Relaxed structures: I41/amd In2S3(001) on Fd-3m Si(100)

1 cell of In2S3(001) on 4 of Si(100), with [010] along [011]; the film is strained by +0.5% and +0.5% in the plane and −0.6% along its normal. The learned potential PET-MAD placed the film on the substrate, for up to three pairs of terminations. DFT then relaxed up to 6 Å on each side of the interface, with the rest of the substrate held and the rest of the film rigid, and the same atoms of each slab alone.

The interface (8 H, 24 In, 36 S and 68 Si atoms), relaxed in r2SCAN+rVV10:
136
Lattice="7.6806 0 0 0 7.6806 0 0 0 60.48" pbc="T T F"
H 1.923 1.66 6.854
H 5.763 1.66 6.854
H 1.923 5.5 6.854
H 5.763 5.5 6.854
H 1.915 3.691 8.004
H 5.755 3.691 8.004
H 1.915 7.531 8.004
H 5.755 7.531 8.004
Si 1.92 2.223 8.228
Si 5.76 2.223 8.228
Si 1.92 6.063 8.228
Si 5.76 6.063 8.228
Si 3.839 1.895 9.519
Si 7.679 1.895 9.519
Si 3.839 5.736 9.519
Si 7.679 5.736 9.519
Si 0 3.818 10.876
Si 3.841 3.818 10.876
Si 0 7.658 10.876
Si 3.841 7.658 10.876
Si 1.92 0.002 12.232
Si 5.76 0.002 12.232
Si 1.92 3.842 12.232
Si 5.76 3.842 12.232
Si 1.92 1.92 13.586
Si 5.76 1.92 13.586
Si 1.92 5.76 13.586
Si 5.76 5.76 13.586
Si 0 1.92 14.944
Si 3.84 1.92 14.944
Si 0 5.76 14.944
Si 3.84 5.76 14.944
Si 0 0 16.302
Si 3.84 0 16.302
Si 0 3.84 16.302
Si 3.84 3.84 16.302
Si 1.92 0 17.66
Si 5.76 0 17.66
Si 1.92 3.84 17.66
Si 5.76 3.84 17.66
Si 1.92 1.92 19.017
Si 5.76 1.92 19.017
Si 1.92 5.76 19.017
Si 5.76 5.76 19.017
Si 0 1.92 20.375
Si 3.84 1.92 20.375
Si 0 5.76 20.375
Si 3.84 5.76 20.375
Si 0 0 21.733
Si 3.84 0 21.733
Si 0 3.84 21.733
Si 3.84 3.84 21.733
Si 1.92 0 23.091
Si 5.76 0 23.091
Si 1.92 3.84 23.091
Si 5.76 3.84 23.091
Si 1.92 1.92 24.448
Si 5.76 1.92 24.448
Si 1.92 5.76 24.448
Si 5.76 5.76 24.448
Si 0 1.918 25.847
Si 3.84 1.918 25.77
Si 0 5.76 25.845
Si 3.84 5.759 25.785
Si 3.839 0.01 27.116
Si 3.839 3.826 27.116
Si 7.678 3.839 27.244
Si 7.678 7.679 27.245
Si 1.967 0.009 28.59
Si 5.71 0.009 28.592
Si 1.966 3.825 28.589
Si 5.71 3.826 28.59
Si 2.658 1.918 29.824
Si 5.017 1.917 29.824
Si 2.652 5.757 29.764
Si 5.024 5.757 29.766
In 7.677 0.098 31.098
In 7.678 3.736 31.096
S 1.872 5.757 31.787
S 5.803 5.756 31.79
S 1.935 1.917 31.852
S 5.739 1.917 31.853
In 3.837 5.756 33.228
S 7.675 0.066 34.309
S 7.675 3.767 34.309
S 3.835 0.139 34.59
In 1.834 1.917 34.609
In 5.834 1.917 34.607
S 3.834 3.694 34.592
In 7.675 5.756 35.921
S 1.99 1.915 37.103
S 5.682 1.917 37.102
In 3.833 0.153 37.226
In 3.839 3.68 37.229
S 2.094 5.758 37.354
S 5.574 5.754 37.352
S 3.833 4.015 39.839
S 3.834 7.501 39.838
In 1.758 5.753 39.963
In 5.905 5.762 39.965
S 7.672 3.915 40.091
S 7.674 7.6 40.089
In 3.834 1.917 41.166
In 7.672 3.84 42.633
S 1.853 5.751 42.61
S 5.814 5.764 42.609
In 7.676 7.676 42.632
S 1.851 1.912 42.652
S 5.817 1.922 42.654
In 3.834 5.76 44.1
S 7.672 0.076 45.174
S 7.675 3.762 45.175
In 1.759 1.913 45.297
In 5.907 1.924 45.3
S 3.832 0.178 45.426
S 3.835 3.661 45.423
S 2.091 1.917 47.908
S 5.577 1.918 47.91
In 3.83 3.992 48.035
In 3.839 7.525 48.037
S 1.99 5.758 48.161
S 5.678 5.759 48.162
In 7.676 1.918 49.235
S 7.673 3.955 50.593
S 7.671 7.562 50.591
S 3.832 3.859 50.717
In 1.992 5.759 50.716
In 5.671 5.756 50.718
S 3.834 7.656 50.719
In 3.836 1.918 52.35
In 7.674 3.833 53.113
In 7.675 7.676 53.112
S 1.747 5.755 53.249
S 5.92 5.756 53.25
S 1.699 1.916 53.66
S 5.972 1.913 53.665

The strained slab of I41/amd In2S3(001) alone (24 In and 36 S atoms), relaxed in r2SCAN+rVV10:
60
Lattice="7.6806 0 0 0 7.6806 0 0 0 35.84" pbc="T T F"
S 1.693 5.755 6.888
S 5.967 5.755 6.888
S 1.739 1.915 7.293
S 5.92 1.915 7.293
In 7.67 3.836 7.423
In 7.67 7.675 7.424
In 3.83 5.755 8.201
S 3.829 0.019 9.829
In 1.976 1.916 9.83
In 5.682 1.915 9.829
S 3.829 3.811 9.83
S 7.67 0.098 9.954
S 7.67 3.732 9.953
In 7.67 5.755 11.352
S 1.985 1.914 12.386
S 5.676 1.915 12.385
In 3.828 0.151 12.509
In 3.833 3.678 12.512
S 2.088 5.756 12.637
S 5.569 5.752 12.635
S 3.827 4.013 15.122
S 3.829 7.5 15.121
In 1.753 5.752 15.246
In 5.9 5.761 15.248
S 7.667 3.913 15.374
S 7.668 7.598 15.372
In 3.829 1.915 16.449
S 1.846 1.91 17.934
S 5.811 1.92 17.937
In 7.667 3.838 17.916
S 1.848 5.75 17.893
S 5.808 5.763 17.892
In 7.671 7.675 17.915
In 3.829 5.758 19.383
S 7.667 0.074 20.457
S 7.67 3.76 20.458
In 1.753 1.911 20.58
In 5.902 1.923 20.583
S 3.827 0.177 20.709
S 3.83 3.659 20.706
S 2.086 1.915 23.191
S 5.572 1.916 23.193
In 3.825 3.991 23.318
In 3.834 7.523 23.32
S 1.985 5.756 23.444
S 5.673 5.757 23.445
In 7.671 1.916 24.518
S 7.667 3.953 25.876
S 7.666 7.56 25.874
S 3.826 3.857 25.999
In 1.987 5.757 25.999
In 5.665 5.754 26
S 3.829 7.654 26.002
In 3.83 1.916 27.633
In 7.669 3.831 28.396
In 7.669 7.675 28.395
S 1.742 5.753 28.532
S 5.915 5.755 28.533
S 1.693 1.914 28.943
S 5.966 1.911 28.948
